Relaxed surfaces of K2TeO3 (P-3)

Miller indices refer to the conventional cell with roughly a = 6.2 Å, c = 7.0 Å. A slab's termination, or an adsorbate's site, needn't be the most stable one. Unless it was free, the lattice is the bulk crystal's, which may come from another functional.

A (0001) slab (16 K, 24 O and 8 Te atoms), relaxed in r2SCAN+rVV10:
48
Lattice="6.2414 0 0 0 10.8105 0 0 0 29.4459" pbc="T T F"
K 6.149 10.805 7.854
Te 0.032 3.673 8.748
Te 3.059 8.898 8.684
O 2.022 10.347 9.229
O 5.593 2.004 9.253
O 4.704 9.341 9.446
O 1.574 3.686 9.761
O 5.239 4.805 9.78
O 2.465 7.608 9.856
K 3.187 1.764 10.322
K 6.141 7.197 10.425
K 3.084 5.356 11.13
K 0.022 0.041 11.203
K 0.022 3.669 12.134
K 3.111 8.951 12.132
O 4.199 0.544 12.806
O 1.489 1.461 12.876
O 3.649 3.347 12.893
O 1.143 6.031 12.926
O 4.646 6.846 12.892
O 0.474 8.812 12.865
Te 3.122 1.766 13.713
Te 0.005 7.244 13.754
K 6.217 0.023 14.741
K 3.145 5.383 14.705
Te 6.24 3.64 15.733
Te 3.116 8.972 15.692
O 1.977 10.184 16.52
O 5.714 2.058 16.553
O 1.632 3.944 16.57
O 5.164 4.861 16.64
O 2.647 7.404 16.581
O 4.716 9.37 16.554
K 3.099 1.736 17.312
K 0.01 7.265 17.314
K 3.099 5.364 18.243
K 0.037 0.049 18.316
K 3.221 9.019 19.021
K 6.175 3.641 19.124
O 0.655 8.607 19.59
O 4.123 0.6 19.666
O 1.546 1.719 19.685
O 4.658 6.874 20
O 3.769 3.402 20.193
O 1.099 5.868 20.217
Te 3.089 1.732 20.698
Te 0.062 7.318 20.762
K 3.213 5.411 21.592

A (0001) slab (8 K, 12 O and 4 Te atoms), relaxed in r2SCAN+rVV10 with the first 10 atoms held:
24
Lattice="6.2414 0 0 -3.1207 5.4052 0 0 0 28.4965" pbc="T T F"
K 0 3.603 12.076
O 4.204 0.559 12.909
O 1.503 1.485 12.909
O 3.656 3.361 12.909
Te 3.121 1.802 13.774
K 0 0 14.723
Te 0 3.603 15.672
O -0.535 2.044 16.537
O 1.618 3.92 16.537
O -1.083 4.846 16.537
K 0 0 7.996
Te 0 3.603 8.664
O -0.546 2.038 9.505
O 1.629 3.913 9.505
O -1.082 4.859 9.505
K 3.121 1.802 10.509
K 0 0 11.416
K 3.121 1.802 17.451
K 0 0 18.45
K 0 3.603 19.165
O 4.088 0.502 19.777
O 1.511 1.614 19.777
O 3.763 3.29 19.777
Te 3.121 1.802 20.672

A (01-11) slab (24 K, 36 O and 12 Te atoms), relaxed in r2SCAN+rVV10:
72
Lattice="9.336 0 0 4.1726 11.7648 0 0 0 28.3553" pbc="T T F"
K 6.788 10.529 7.918
O 7.013 4.079 8.406
O 8.782 9.134 8.56
K 5.54 1.822 8.802
K 7.254 6.868 8.91
Te 10.595 9.336 8.936
Te 8.669 3.575 9.057
O 5.105 9.277 9.312
O 3.398 3.432 9.432
O 10.63 11.115 9.516
O 2.515 0.663 9.58
K 13.31 11.681 9.91
K 2.334 5.838 9.989
O 9.049 5.068 10.1
O 4.887 6.572 10.272
O 8.09 2.378 10.377
Te 2.737 2.193 10.629
O 10.692 8.445 10.566
Te 4.96 8.315 10.901
K 5.936 4.297 11.084
K 8.27 10.512 11.11
O 4.351 1.76 11.459
O 6.73 8.355 11.49
K 6.7 0.802 12.048
K 8.937 6.889 12.048
O 13.101 11.284 12.571
K 9.394 3.421 12.752
O 11.149 5.536 12.759
K 11.606 9.012 13.046
Te 5.49 11.357 13.274
O 7.265 5.224 13.371
Te 3.519 5.355 13.477
O 9.346 10.994 13.56
O 1.293 1.299 14.013
O 6.711 2.522 14.075
K 4.065 1.771 14.175
K 6.367 7.774 14.18
O 3.721 7.023 14.28
O 9.138 8.246 14.343
O 5.258 10.316 14.795
Te 6.913 4.19 14.878
O 3.167 4.321 14.985
Te 9.114 9.952 15.081
K 8.162 0.533 15.31
O 8.618 4.009 15.597
K 10.373 6.124 15.603
O 10.839 10.026 15.784
K 1.494 2.656 16.307
K 3.731 8.743 16.307
O 3.701 1.19 16.866
O 6.081 7.785 16.896
K 6.334 10.797 17.246
K 4.496 5.248 17.271
Te 5.472 1.23 17.454
Te 7.695 7.352 17.726
O 9.076 1.1 17.789
O 11.677 7.167 17.978
O 5.545 2.973 18.083
O 10.719 4.477 18.255
K 8.098 3.706 18.366
K 10.63 9.629 18.446
O 7.916 8.882 18.776
O 3.974 10.195 18.84
O 7.034 6.113 18.923
O 5.326 0.268 19.043
Te 11.099 5.97 19.298
Te 9.173 0.209 19.419
K 3.178 2.676 19.445
K 4.891 7.723 19.553
O 1.649 0.411 19.795
O 3.419 5.466 19.949
K 7.816 10.781 20.437

A (10-12) slab (16 K, 24 O and 8 Te atoms), relaxed in r2SCAN+rVV10:
48
Lattice="6.2414 0 0 0 12.848 0 0 0 27.6572" pbc="T T F"
K 6.21 11.437 7.984
Te 0.06 7.47 8.251
O 5.321 9.042 8.412
O 1.629 8.049 9.048
O 0.254 1.121 9.066
K 6.207 3.738 9.463
O 5.613 6.419 9.634
K 3.198 10.077 9.571
O 4.815 12.024 10.293
O 1.322 11.684 10.448
K 3.135 6.565 10.65
Te 0.073 0.206 10.671
K 0.023 9.28 11.107
Te 3.1 2.675 11.205
O 1.945 4.141 11.208
O 4.688 3.53 11.684
O 3.698 9.334 12.021
K 6.223 5.676 12.281
K 3.19 12.042 12.429
O 2.647 1.912 12.842
O 1.447 7.794 12.891
O 4.112 6.866 13.379
Te 3.088 8.413 13.512
K 0.003 2.247 13.599
K 3.117 4.46 14.058
Te 0.033 11.143 14.145
O 5.25 12.69 14.278
O 0.473 4.796 14.815
O 1.674 11.762 14.767
K 6.172 7.514 15.228
K 3.14 1.032 15.376
O 5.664 10.222 15.636
O 4.674 3.178 15.973
O 1.175 2.566 16.45
Te 0.021 4.032 16.452
K 3.098 10.275 16.55
K 6.227 0.143 17.007
Te 3.048 6.502 16.987
O 1.799 7.872 17.21
O 4.547 7.532 17.364
O 3.749 0.289 18.024
K 6.164 9.479 18.086
K 3.155 2.97 18.194
O 2.867 5.586 18.591
O 1.492 11.507 18.61
O 4.041 10.514 19.245
Te 3.06 12.086 19.406
K 3.152 8.119 19.673
